Relaxed structures: Ti2AlO

One point defect at a time was put into Ti2AlO: O vacancy; Ti-on-Al antisite; Ti vacancy. The perfect cell has 32 atoms. Its lattice was held, and the atoms relaxed.

A neutral O vacancy in Ti2AlO (P63/mmc), 32-atom cell, relaxed in r2SCAN (VASP):
{"group": "P-3m1", "cell": {"a": 5.792, "c": 14.15}, "sites": [["Al", "2d", "1/3", "2/3", 0.7511], ["Al", "6i", 0.167, 0.334, 0.249], ["O", "1b", 0, 0, 0.5], ["O", "3e", 0, 0.5, 0], ["O", "3f", 0, 0.5, 0.5], ["Ti", "2d", "1/3", "2/3", 0.0906], ["Ti", "2d", "1/3", "2/3", 0.4061], ["Ti", "6i", 0.1669, 0.3337, 0.5943], ["Ti", "6i", 0.1675, 0.3349, 0.9098]]}

A neutral O vacancy in Ti2AlO (P63/mmc), 32-atom cell, relaxed in PBEsol (VASP):
{"group": "P-3m1", "cell": {"a": 5.808, "c": 13.868}, "sites": [["Al", "2d", "1/3", "2/3", 0.7506], ["Al", "6i", 0.1668, 0.3337, 0.2497], ["O", "1b", 0, 0, 0.5], ["O", "3e", 0, 0.5, 0], ["O", "3f", 0, 0.5, 0.5], ["Ti", "2d", "1/3", "2/3", 0.089], ["Ti", "2d", "1/3", "2/3", 0.4094], ["Ti", "6i", 0.1669, 0.3338, 0.5914], ["Ti", "6i", 0.1671, 0.3343, 0.911]]}

A neutral Ti-on-Al antisite in Ti2AlO (P63/mmc), 32-atom cell, relaxed in r2SCAN (VASP):
{"group": "P-6m2", "cell": {"a": 5.792, "c": 14.15}, "sites": [["Al", "1f", "2/3", "1/3", 0.5], ["Al", "3j", 0.0118, 0.5059, 0], ["Al", "3k", 0.1663, 0.3327, 0.5], ["O", "2h", "1/3", "2/3", 0.2523], ["O", "6n", 0.3372, 0.1686, 0.2499], ["Ti", "1a", 0, 0, 0], ["Ti", "2g", 0, 0, 0.3441], ["Ti", "2i", "2/3", "1/3", 0.1511], ["Ti", "6n", 0.1686, 0.3372, 0.1592], ["Ti", "6n", 0.5003, 0.0006, 0.3448]]}

A neutral Ti-on-Al antisite in Ti2AlO (P63/mmc), 32-atom cell, relaxed in PBEsol (VASP):
{"group": "P-6m2", "cell": {"a": 5.808, "c": 13.868}, "sites": [["Al", "1d", "1/3", "2/3", 0.5], ["Al", "3j", 0.1612, 0.3224, 0], ["Al", "3k", 0.3348, 0.1674, 0.5], ["O", "2g", 0, 0, 0.252], ["O", "6n", 0.006, 0.503, 0.25], ["Ti", "1e", "2/3", "1/3", 0], ["Ti", "2h", "1/3", "2/3", 0.1533], ["Ti", "2i", "2/3", "1/3", 0.3409], ["Ti", "6n", 0.167, 0.3339, 0.3427], ["Ti", "6n", 0.3317, 0.1658, 0.1614]]}

A neutral Ti vacancy in Ti2AlO (P63/mmc), 32-atom cell, relaxed in r2SCAN (VASP):
{"group": "P3m1", "cell": {"a": 5.792, "c": 14.15}, "sites": [["Al", "1a", 0, 0, 0.2524], ["Al", "1c", "2/3", "1/3", 0.7457], ["Al", "3d", 0.0028, 0.5014, 0.2524], ["Al", "3d", 0.1642, 0.3284, 0.7463], ["O", "1b", "1/3", "2/3", 0.5011], ["O", "1b", "1/3", "2/3", 0.9994], ["O", "3d", 0.3341, 0.1671, 0.9999], ["O", "3d", 0.3386, 0.1693, 0.5019], ["Ti", "1a", 0, 0, 0.9045], ["Ti", "1c", "2/3", "1/3", 0.096], ["Ti", "1c", "2/3", "1/3", 0.4071], ["Ti", "3d", 0.0003, 0.5002, 0.905], ["Ti", "3d", 0.165, 0.33, 0.4128], ["Ti", "3d", 0.1667, 0.3333, 0.0946], ["Ti", "3d", 0.503, 0.0059, 0.5878]]}

A neutral Ti vacancy in Ti2AlO (P63/mmc), 32-atom cell, relaxed in PBEsol (VASP):
{"group": "P3m1", "cell": {"a": 5.808, "c": 13.868}, "sites": [["Al", "1a", 0, 0, 0.2519], ["Al", "1c", "2/3", "1/3", 0.746], ["Al", "3d", 0.0022, 0.5011, 0.2518], ["Al", "3d", 0.1638, 0.3275, 0.7468], ["O", "1b", "1/3", "2/3", 0.5013], ["O", "1b", "1/3", "2/3", 0.9994], ["O", "3d", 0.3336, 0.1668, 0.9997], ["O", "3d", 0.3361, 0.1681, 0.5022], ["Ti", "1a", 0, 0, 0.9071], ["Ti", "1c", "2/3", "1/3", 0.0931], ["Ti", "1c", "2/3", "1/3", 0.4088], ["Ti", "3d", 0.0001, 0.5001, 0.9076], ["Ti", "3d", 0.165, 0.3299, 0.4142], ["Ti", "3d", 0.1667, 0.3333, 0.092], ["Ti", "3d", 0.5029, 0.0057, 0.586]]}
